Relaxed structures from a DFT study of interstitial H near the interface of amorphous HfO2 on amorphous InGaZn4O7

They can include metastable forms and reference structures, such as a clean host or a free molecule. Learned potentials proposed many of the starting structures, and made any amorphous part.

A periodic cell (Ga22HHf80In22O314Zn88, charge +1), relaxed in HSE06:
527
Lattice="11 11 0 -11 11 0 0 0 26.5684" pbc="T T T"
O -6.588 8.617 0.07
O 4.395 8.616 0.106
O -0.048 7.12 0.546
O 2.951 6.482 0.629
O 2.966 17.475 0.619
O -0.044 18.119 0.552
In 1.469 2.527 0.845
In 1.499 13.526 0.847
O -4.21 8.979 0.885
O 6.776 8.97 0.902
O -1.274 9.504 0.884
O -1.285 20.5 0.889
Zn 0.167 10.802 1.046
Zn 0.149 21.8 1.044
Zn -3.658 7.109 1.098
Zn -3.656 18.104 1.106
O -4.827 5.55 1.313
Zn -8.134 8.388 1.343
O -4.836 16.551 1.31
Zn 2.858 8.383 1.393
O -9.123 9.987 1.42
Zn -5.097 12.801 1.413
Zn 5.893 12.801 1.433
O 1.297 4.487 1.464
O 1.864 9.976 1.492
O -5.833 10.987 1.484
O 5.165 10.982 1.515
O 1.318 15.49 1.456
In -3.004 10.52 1.55
In 7.982 10.513 1.566
Zn 4.41 6.026 1.948
Zn 4.411 17.01 1.933
O -0.137 1.591 2.017
O -0.12 12.6 2.009
Zn -7.675 11.079 2.139
Zn -0.825 7.922 2.186
Zn 3.323 11.072 2.17
Zn -0.824 18.92 2.19
O -3.178 12.44 2.266
O 7.81 12.434 2.29
Zn -5.446 9.19 2.456
Zn 5.544 9.161 2.484
O -8.379 12.875 2.468
O 2.631 12.878 2.479
O -5.611 14.236 2.578
O 5.384 14.247 2.593
O -2.112 4.117 2.694
Zn -4.089 4.373 2.704
Ga -1.692 13.364 2.749
O -2.109 15.122 2.682
Zn -4.09 15.369 2.695
Ga -1.702 2.357 2.765
O -2.57 7.239 2.78
O -6.746 7.84 2.787
O 4.232 7.827 2.836
O -2.567 18.24 2.784
Zn 1.471 5.182 3.215
Zn 1.478 16.184 3.214
O 3.452 5.447 3.612
O -3.941 9.964 3.558
O 7.053 9.953 3.57
O 3.458 16.47 3.622
Zn 0.984 1.855 3.716
O 0.108 6.503 3.673
Zn 0.986 12.853 3.724
In -7.268 14.223 3.727
In 3.732 14.229 3.748
O 0.114 17.499 3.67
O -0.739 9.161 3.928
O -0.717 20.16 3.929
O -7.009 10.565 3.984
O 3.98 10.576 4.02
In -1.963 5.698 4.125
In -1.964 16.694 4.124
O 1.728 3.538 4.434
Zn -2.795 8.651 4.397
Zn 8.214 8.654 4.411
Zn -5.217 11.223 4.391
Zn 5.778 11.22 4.396
O 1.728 14.544 4.434
O -1.041 1.87 4.499
Ga 3.655 7.099 4.537
O -1.042 12.871 4.486
Ga 3.711 18.149 4.477
O -3.92 4.879 4.627
O 2.188 8.343 4.614
O -3.921 15.873 4.616
O 2.214 19.337 4.619
Zn -0.867 10.934 4.721
Zn 10.141 10.932 4.722
Ga 0.397 7.942 4.794
Ga 0.419 18.933 4.79
O -5.996 13.077 5.028
O 5.005 13.082 5.046
O -9.713 11.311 5.092
O 1.271 11.304 5.107
Ga -8.253 10.042 5.167
Ga 2.732 10.033 5.184
Zn -4.65 14.367 5.497
Zn 6.353 14.371 5.502
O -2.732 7.192 5.672
O -5.939 7.422 5.671
O 5.045 7.406 5.684
O -2.739 18.183 5.669
Zn 1.027 4.669 5.925
O -0.975 4.948 5.861
Zn 1.003 15.642 5.938
O -0.99 15.936 5.86
Zn -1.448 3.05 6.093
Zn -4.489 6.15 6.077
O -2.09 10.438 6.131
O 8.903 10.43 6.119
Zn -1.454 14.04 6.09
Zn -4.491 17.148 6.065
O 2.321 6.056 6.344
O -4.976 10.866 6.38
O 6.009 10.855 6.382
O 2.254 17.006 6.449
O 0.048 7.929 6.593
O 0.043 18.919 6.577
Ga 1.185 1.343 6.65
Ga 1.174 12.317 6.677
O -3.242 13.426 6.745
O 7.758 13.423 6.743
Zn -5.642 9.003 6.768
Zn 5.355 8.988 6.764
Zn -6.348 12.298 6.753
Zn 4.66 12.303 6.775
O 0.439 2.974 6.929
O 3.312 9.525 6.891
O -7.641 9.6 6.868
Ga 7.679 11.511 6.945
O 0.427 13.949 6.941
O -5.634 15.536 6.893
O 5.355 15.531 6.908
Ga -3.313 11.519 6.958
In -1.545 6.549 7.318
In -1.551 17.548 7.319
Zn -0.86 9.551 7.385
O 2.846 12.132 7.428
O -8.158 12.172 7.43
Zn -0.834 20.553 7.363
Zn 3.7 5.291 7.493
Zn 3.679 16.257 7.516
Zn 1.96 7.604 7.587
O 0.151 0.255 7.719
Zn 1.866 18.511 7.671
O 0.148 11.233 7.758
O -3.36 5.52 7.995
O -3.355 16.52 8.011
O 6.344 8.339 8.364
O -4.663 8.353 8.377
In -4.413 14.669 8.423
In 6.577 14.655 8.428
Ga -8.343 10.44 8.452
Ga 2.668 10.442 8.481
O -5.754 13.04 8.472
O 5.242 13.018 8.508
Zn 0.65 3.879 8.72
O -0.304 5.576 8.727
Zn 0.643 14.873 8.73
O -0.301 16.578 8.732
O -1.615 8.393 8.815
O -3.274 11.256 8.765
O 7.701 11.251 8.751
O -1.605 19.382 8.759
O 1.478 20.044 8.841
O 2.608 4.143 8.916
O 3.509 6.882 8.875
O 1.507 9.039 8.871
O 3.499 17.867 8.917
O 2.606 15.113 8.951
Zn -7.68 13.349 9.193
Zn 3.323 13.328 9.23
Ga 0.253 0.908 9.443
Zn -6.38 8.348 9.477
Zn 4.638 8.349 9.475
Ga 0.251 11.898 9.478
In -4.269 6.46 9.594
O -6.816 10.242 9.591
O 4.206 10.247 9.606
Zn -5.28 11.538 9.552
Zn 5.758 11.526 9.612
In -4.251 17.46 9.619
O -0.295 2.577 9.818
In 7.71 9.334 9.802
O -8.954 11.737 9.837
O -0.31 13.567 9.825
In -3.317 9.357 9.852
O 2.053 11.745 9.856
O -5.637 15.901 10.035
O 5.373 15.882 10.049
In -0.035 8.936 10.287
In -0.058 19.935 10.297
O -0.861 10.836 10.437
O 10.121 10.868 10.389
Zn 8.277 12.335 10.428
O -3.633 14.14 10.415
O 7.371 14.094 10.393
In 3.324 5.498 10.458
Ga -0.718 5.904 10.454
Zn -2.775 12.367 10.459
In 3.325 16.475 10.486
Ga -0.716 16.921 10.464
O -2.571 6.087 10.861
O -4.944 7.961 10.868
O 6.071 7.987 10.865
O -2.56 17.12 10.885
O -6.927 13.099 11.022
O 0.458 7.138 11.124
O -4.177 11.047 11.064
O 6.921 10.973 11.095
O 4.081 13.075 11.063
O 0.525 18.123 11.079
Zn 5.579 14.328 11.373
Zn -5.433 14.365 11.365
In -7.697 10.963 11.51
In 3.348 10.972 11.539
O -2.059 19.862 11.489
Zn -2.557 4.214 11.604
O -2.201 8.914 11.618
Zn -2.569 15.272 11.644
O -0.572 4.534 11.699
O -0.571 15.553 11.712
Zn -0.209 2.603 11.78
Zn -0.229 13.629 11.778
O -9.408 9.78 11.936
O 1.616 9.794 11.942
O 2.301 4.608 12.08
O 3.72 6.91 12.072
O 2.293 15.588 12.095
O 3.731 17.869 12.134
Zn 2.064 7.947 12.176
Zn 9.412 10.613 12.242
Zn 2.068 18.93 12.174
Zn -1.524 10.648 12.295
O -1.919 12.607 12.313
O 9.09 12.599 12.301
Zn -8.228 13.679 12.38
Zn 2.745 13.661 12.416
Zn -2.646 7.254 12.506
Zn -2.682 18.383 12.55
Ga -5.819 7.939 12.575
Ga 5.179 7.945 12.575
O -6.32 9.702 12.571
O 4.724 9.734 12.598
Zn -4.887 11.084 12.845
Zn 6.38 10.783 12.944
O 1.069 1.795 12.956
O 1.013 12.819 12.983
Zn 0.551 5.445 13.068
Zn 0.547 16.444 13.088
O -5.857 15.044 13.172
O 5.139 15.017 13.174
H -3.326 9.334 13.268
O 6.561 7.036 13.425
O -7.1 11.927 13.408
O -2.831 4.09 13.533
O -4.412 7.108 13.48
O 3.708 11.929 13.472
Zn 3.481 5.12 13.622
O -2.788 15.123 13.575
Zn 3.469 16.112 13.635
Zn -9.972 10.835 13.69
Zn 1.098 10.844 13.705
O 1.411 7.105 13.782
O 6.53 12.617 13.783
O -4.431 12.735 13.837
O 1.402 18.112 13.792
O -1.414 6.61 13.865
O -0.749 9.955 13.926
Ga -2.681 13.295 13.904
Ga 8.262 13.259 13.872
O -1.436 17.656 13.892
O -0.8 20.957 13.876
Zn -4.515 5.092 13.952
O -3.678 9.884 13.985
Zn -4.49 16.097 13.969
O 7.169 9.592 14.294
Zn -0.246 19.113 14.346
O 2.969 3.161 14.375
Zn -0.247 8.085 14.35
O 2.937 14.193 14.418
O -0.072 4.22 14.608
Zn -6.931 10.269 14.619
Zn 4.09 10.251 14.615
O 4.53 8.186 14.724
Hf 4.793 13.23 14.687
Hf -6.173 13.286 14.721
O -0.072 15.261 14.651
O -6.452 8.223 14.771
O -8.805 9.721 14.888
O 2.207 9.704 14.904
Hf 1.152 2.671 14.979
Hf 1.111 13.66 14.988
O 9.303 12.498 15.181
O -1.63 12.564 15.228
Hf -1.735 5.191 15.306
O 3.095 5.733 15.448
Hf 2.598 7.696 15.421
Hf 8.748 10.32 15.378
Hf -1.718 16.261 15.359
Hf 2.578 18.715 15.435
Hf 6.515 7.85 15.532
Hf -2.147 10.34 15.459
O 3.125 16.764 15.46
O -3.759 5.828 15.615
Hf -4.55 7.74 15.635
O -10.018 11.84 15.585
O 0.996 11.824 15.616
O -3.733 16.901 15.622
O -2.593 8.394 15.999
O -6.222 11.704 16.027
O 4.771 11.687 16.028
O -5.908 14.797 16.068
O 5.081 14.752 16.058
O -2.52 19.342 16.117
O -2.823 3.699 16.202
O 0.66 7.92 16.159
O -2.815 14.768 16.246
O 0.655 18.942 16.171
O 7.532 11.45 16.549
O -3.452 11.454 16.526
O -0.742 20.991 16.621
O -0.716 9.952 16.725
O 1.841 3.297 16.793
O 1.804 14.296 16.81
Hf 1.355 10.249 16.893
Hf -9.689 10.274 16.873
O -1.238 6.004 17.046
O -5.591 6.589 17.045
O 5.38 6.577 17.024
O -5.121 9.112 17.024
O 5.883 9.106 17.023
Hf 3.368 15.604 17.125
O -1.177 17.029 17.145
Hf 3.369 4.643 17.155
O -8.1 8.778 17.201
O 2.936 8.771 17.175
Hf 8.728 13.038 17.236
Hf -2.275 13.09 17.259
Hf -4.391 4.669 17.387
Hf -4.41 15.737 17.387
Hf -0.811 7.937 17.536
Hf -0.902 19.04 17.475
Hf -5.153 11.077 17.669
Hf 5.851 11.075 17.675
O -0.752 3.495 18.033
O -9.053 11.699 18.073
O 1.939 11.685 18.107
O -0.771 14.503 18.078
Hf -6.547 7.937 18.223
Hf 4.488 7.941 18.192
O -0.835 1.02 18.299
O 2.957 6.249 18.328
O -0.846 12.021 18.303
O -3.772 13.881 18.343
O 7.26 13.874 18.343
O 2.988 17.225 18.306
Hf 0.905 2.297 18.508
Hf 0.9 13.298 18.513
O -6.124 15.281 18.516
O 4.888 15.279 18.492
O -3.305 5.805 18.722
O 0.478 9.254 18.673
O 0.329 20.396 18.653
O -3.323 16.833 18.753
O -2.218 8.659 18.895
O -2.25 19.673 18.922
O -6.276 9.889 18.968
O 4.731 9.897 18.986
O -3.507 11.314 18.992
O 7.514 11.319 19.006
O 2.307 3.816 19.186
Hf -1.428 5.085 19.162
O 0.161 6.662 19.151
O -5.917 12.493 19.212
O 5.107 12.502 19.213
O 2.327 14.808 19.188
Hf -1.452 16.11 19.197
O 0.312 17.863 19.337
Hf -1.672 10.611 19.58
Hf 9.365 10.606 19.585
O -5.355 7.427 19.834
O 5.627 7.431 19.842
Hf 1.806 5.678 20.067
Hf -6.834 14.233 20.093
Hf 4.203 14.252 20.088
Hf 1.853 16.678 20.073
Hf -3.323 7.678 20.277
Hf 7.658 7.69 20.294
Hf -3.814 13.004 20.325
Hf 7.227 12.998 20.342
O -2.332 3.618 20.39
O -2.369 14.655 20.386
Hf 1.073 19.763 20.376
O 0.643 1.987 20.511
Hf 1.146 8.899 20.477
O 0.618 13.039 20.519
O 2.72 7.576 20.632
O -8.599 10.3 20.586
O 2.421 10.407 20.623
Hf -6.644 10.976 20.563
Hf 4.387 11.012 20.573
O 2.776 18.564 20.594
O -0.052 4.659 20.74
O -0.067 15.684 20.734
O -2.035 12.144 20.835
O -2.024 6.385 20.926
O 8.997 12.117 20.863
O -2.012 17.414 20.926
O -0.139 10.401 21.044
O -5.127 14.421 21.111
O 5.91 14.437 21.103
O -0.117 21.33 21.062
O 3.522 4.976 21.179
O -7.672 12.663 21.187
O 3.363 12.717 21.189
O 3.551 15.97 21.202
O -2.644 9.521 21.264
O 8.351 9.514 21.29
O -4.836 11.519 21.421
O 6.178 11.527 21.444
Hf -0.964 2.733 21.57
Hf -1.012 13.756 21.574
Hf -6.295 7.391 21.677
Hf 4.69 7.398 21.677
O -6.265 9.446 21.885
O 4.722 9.455 21.889
Hf -9.418 11.706 21.852
Hf 1.594 11.829 21.868
O -0.046 7.982 22.037
O -4.268 7.979 22.142
O -0.035 18.981 22.07
O 6.71 7.981 22.16
O 1.384 5.937 22.308
O 1.405 16.933 22.309
Hf -0.794 5.882 22.457
Hf -0.783 16.905 22.461
O -5.257 5.895 22.644
O 5.721 5.89 22.633
Hf -4.377 10.031 22.692
Hf 6.607 10.03 22.717
O -3.16 13.549 22.655
O 7.827 13.53 22.669
O -0.16 1.148 22.946
Hf -1.084 9.875 22.857
O 1.7 14.183 22.926
Hf -1.107 20.866 22.86
O 1.715 3.243 22.957
O -9.377 9.722 23.029
O 1.563 9.717 22.977
O -0.163 12.171 22.964
Hf -4.477 15.082 22.967
Hf 6.532 15.076 22.976
Hf 2.927 4.672 23.13
Hf 2.908 15.629 23.13
O -0.711 3.94 23.199
O -0.71 14.958 23.203
O -2.728 5.489 23.435
O 3.551 7.296 23.351
O -2.738 16.5 23.422
O 3.569 18.32 23.356
Hf 1.518 7.694 23.462
O -2.7 10.899 23.536
Hf 1.538 18.704 23.472
O 8.285 10.884 23.561
O -6.396 14.494 23.624
O 4.604 14.487 23.627
O -2.152 8.285 23.781
O -8.648 11.992 23.793
O 2.416 11.965 23.775
O -2.163 19.274 23.79
Hf -3.875 7.086 24.088
Hf -3.888 18.084 24.102
O -5.265 11.611 24.222
O 5.724 11.603 24.242
Hf 0.534 2.462 24.495
O -0.052 6.729 24.475
O -4.913 8.907 24.471
O 6.062 8.9 24.493
Hf 0.498 13.482 24.517
O -0.045 17.724 24.479
Hf -3.256 12.511 24.631
Hf 7.754 12.508 24.644
O 2.437 5.697 24.837
O -0.22 9.689 24.756
Hf -6.946 12.891 24.847
O 2.448 16.682 24.823
O -0.225 20.678 24.755
Zn -1.864 4.136 24.893
Hf 4.071 12.883 24.862
Zn -1.883 15.162 24.892
Hf -9.157 10.429 25.02
Hf 1.84 10.44 24.986
O -3.831 14.584 24.951
O 7.176 14.575 24.964
O -1.462 2.101 25.103
O -1.477 13.119 25.116
O -5.387 6.122 25.244
O 5.594 6.125 25.242
O 2.151 8.429 25.263
O 2.134 19.4 25.294
Hf -7.08 7.151 25.437
Hf 3.904 7.165 25.451
O 2.394 2.918 25.589
Hf -1.15 8.109 25.648
O 2.381 13.923 25.565
Hf -1.148 19.101 25.65
O -0.016 4.108 25.736
O -7.325 11.03 25.74
O -0.03 15.128 25.738
O 3.659 11.034 25.773
O -2.804 7.007 25.903
O -2.806 17.996 25.908
O 0.817 0.895 26.048
Hf -5.426 10.194 26.03
O 0.823 11.896 26.037
Hf 5.559 10.189 26.06
O -3.702 11.386 26.288
O 7.285 11.386 26.307
Zn -5.099 15.407 26.255
Zn 5.916 15.407 26.26
Hf 1.085 5.644 26.395
O -5.892 13.608 26.364
O 5.1 13.617 26.386
Hf 1.094 16.652 26.389
